Relaxed structures: I4/mmm In(101) on P63/mmc BN(0001)

4 cells of In(101) on 7 of BN(0001), with [1-1-1] along [5-4-10]; the film is strained by +0.1% and −0.5% in the plane and +0.5% along its normal. The learned potential PET-MAD placed the film on the substrate, for up to three pairs of terminations. DFT then relaxed up to 6 Å on each side of the interface, with the rest of the substrate held and the rest of the film rigid, and the same atoms of each slab alone.

The interface (B42In20N42), relaxed in r2SCAN+rVV10:
104
Lattice="-1.2511 6.5011 0 -5.0046 -4.3341 0 0 0 44.8" pbc="T T F"
B -4.988 -2.889 6.889
N -4.988 -1.444 6.888
N -2.486 -1.444 6.888
B -3.737 -0.722 6.889
B -1.234 -0.722 6.889
N -3.737 0.723 6.888
N -1.235 0.723 6.888
B -4.988 1.445 6.889
B -2.486 1.445 6.889
N -4.988 2.89 6.888
N -2.486 2.89 6.888
B -3.737 3.612 6.889
B -1.234 3.612 6.889
N -1.235 5.057 6.888
N -5.014 -2.898 10.211
B -5.014 -1.454 10.212
B -2.512 -1.454 10.212
N -3.763 -0.732 10.211
N -1.261 -0.731 10.211
B -3.763 0.713 10.212
B -1.261 0.713 10.212
N -5.014 1.436 10.211
N -2.512 1.436 10.211
B -5.014 2.88 10.212
B -2.512 2.88 10.212
N -3.763 3.603 10.211
N -1.261 3.603 10.211
B -1.261 5.047 10.212
B -5.005 -2.889 13.58
N -5.005 -1.445 13.58
N -2.502 -1.445 13.58
B -3.753 -0.722 13.58
B -1.251 -0.722 13.58
N -3.753 0.722 13.58
N -1.251 0.722 13.58
B -5.005 1.445 13.58
B -2.502 1.445 13.58
N -5.005 2.889 13.58
N -2.502 2.889 13.58
B -3.753 3.612 13.58
B -1.251 3.612 13.58
N -1.251 5.056 13.58
N -5.005 -2.889 16.816
B -5.005 -1.445 16.816
B -2.502 -1.445 16.816
N -3.753 -0.722 16.816
N -1.251 -0.722 16.816
B -3.753 0.722 16.816
B -1.251 0.722 16.816
N -5.005 1.445 16.816
N -2.502 1.445 16.816
B -5.005 2.889 16.816
B -2.502 2.889 16.816
N -3.753 3.612 16.816
N -1.251 3.612 16.816
B -1.251 5.056 16.816
B -5.005 -2.879 20.164
N -5.005 -1.435 20.164
N -2.503 -1.435 20.164
B -3.754 -0.712 20.165
B -1.252 -0.713 20.165
N -3.754 0.732 20.164
N -1.252 0.732 20.165
B -5.005 1.455 20.164
B -2.503 1.455 20.164
N -5.005 2.899 20.165
N -2.503 2.899 20.165
B -3.754 3.622 20.165
B -1.252 3.622 20.165
N -1.252 5.066 20.165
N -5.045 -2.851 23.506
B -5.045 -1.407 23.506
B -2.543 -1.406 23.506
N -3.794 -0.684 23.502
N -1.292 -0.684 23.506
B -3.794 0.76 23.505
B -1.292 0.761 23.507
N -5.045 1.483 23.505
N -2.543 1.483 23.504
B -5.045 2.927 23.507
B -2.543 2.928 23.506
N -3.794 3.65 23.506
N -1.292 3.65 23.507
B -1.292 5.095 23.508
In -2.594 -1.993 27.183
In -0.087 0.192 27.178
In -3.199 1.263 27.173
In -0.713 3.454 27.182
In -4.485 -2.34 29.893
In -1.976 -0.181 29.892
In -5.101 0.914 29.89
In -2.602 3.072 29.892
In -3.819 -0.481 32.582
In -1.317 1.686 32.582
In -4.444 2.769 32.582
In -1.942 4.936 32.582
In -2.581 -1.917 35.226
In -0.079 0.25 35.226
In -3.207 1.334 35.226
In -0.704 3.501 35.226
In -4.466 -2.26 37.938
In -1.964 -0.094 37.938
In -5.092 0.99 37.938
In -2.59 3.157 37.938

The strained slab of I4/mmm In(101) alone (In20), relaxed in r2SCAN+rVV10:
20
Lattice="-1.2511 6.5011 0 -5.0046 -4.3341 0 0 0 24" pbc="T T F"
In -2.57 -1.943 6.608
In -0.072 0.227 6.608
In -3.206 1.303 6.607
In -0.701 3.472 6.608
In -4.461 -2.308 9.31
In -1.954 -0.153 9.31
In -5.089 0.939 9.309
In -2.584 3.094 9.309
In -3.855 -0.487 11.984
In -1.353 1.679 11.984
In -4.481 2.763 11.984
In -1.979 4.93 11.984
In -2.618 -1.923 14.628
In -0.115 0.244 14.628
In -3.243 1.328 14.628
In -0.741 3.495 14.628
In -4.503 -2.267 17.34
In -2.001 -0.1 17.34
In -5.128 0.984 17.34
In -2.626 3.151 17.34
